Relaxed point defects in CuAlCd2Te4 (I-42m)

Each is one defect in a periodic cell, named by the atoms that it adds and removes. Nearby atoms may have rearranged, and its site needn't be the most stable one. Unless it was free, the lattice is the bulk crystal's, which may come from another functional.

One Te vacancy (Al8Cd16Cu8Te31), relaxed in r2SCAN+rVV10:
63
Lattice="-12.4672 0 0 0 -12.4672 0 18.7008 18.7008 12.6018" pbc="T T T"
Cu -0.031 -6.294 0.045
Cu -6.238 -6.238 0.018
Al -3.161 -3.161 0.014
Cu -6.294 -0.031 0.045
Al -3.092 -9.369 0.065
Al -9.369 -3.092 0.065
Al -9.423 -9.423 0.295
Te 1.529 -4.71 1.434
Te -4.71 1.529 1.434
Te -1.378 -7.963 1.51
Te -7.765 -7.765 1.486
Te -4.72 -4.72 1.474
Te -1.626 -1.626 1.516
Te -7.963 -1.378 1.51
Cd 2.692 0.62 2.727
Cd 0.62 2.692 2.727
Cd -3.011 -6.293 3.132
Cd -6.293 -3.011 3.132
Cd 3.115 -6.21 3.222
Cd 0.094 -3.097 3.224
Cd -3.097 0.094 3.224
Cd -6.21 3.115 3.222
Te 1.681 -1.373 4.745
Te -1.373 1.681 4.745
Te 4.587 1.545 4.815
Te 1.545 4.587 4.815
Te -1.553 -4.646 4.89
Te 4.668 -4.609 4.913
Te -4.646 -1.553 4.89
Te -4.609 4.668 4.913
Cu -3.096 -3.096 6.303
Cu 3.084 -3.017 6.254
Al 0.022 0.022 6.256
Al 6.2 0.02 6.264
Cu -3.017 3.084 6.254
Cu 3.125 3.125 6.264
Al 0.02 6.2 6.264
Al 6.246 6.246 6.304
Te 1.588 1.588 7.72
Te 7.852 1.558 7.682
Te 4.656 4.656 7.707
Te 10.91 4.662 7.734
Te 7.829 7.829 7.717
Te 1.558 7.852 7.682
Te 4.662 10.91 7.734
Te 10.914 10.914 7.716
Cd 6.235 3.083 9.427
Cd 3.083 6.235 9.427
Cd 12.471 3.096 9.472
Cd 9.373 6.266 9.462
Cd 12.431 9.339 9.506
Cd 6.266 9.373 9.462
Cd 9.339 12.431 9.506
Cd 3.096 12.471 9.472
Te 7.776 4.691 11.179
Te 13.982 4.7 11.219
Te 4.691 7.776 11.179
Te 14.021 10.905 11.236
Te 4.7 13.982 11.219
Te 10.905 14.021 11.236
Te 10.846 7.795 11.312
Te 7.795 10.846 11.312
Cu 5.839 5.839 12.316
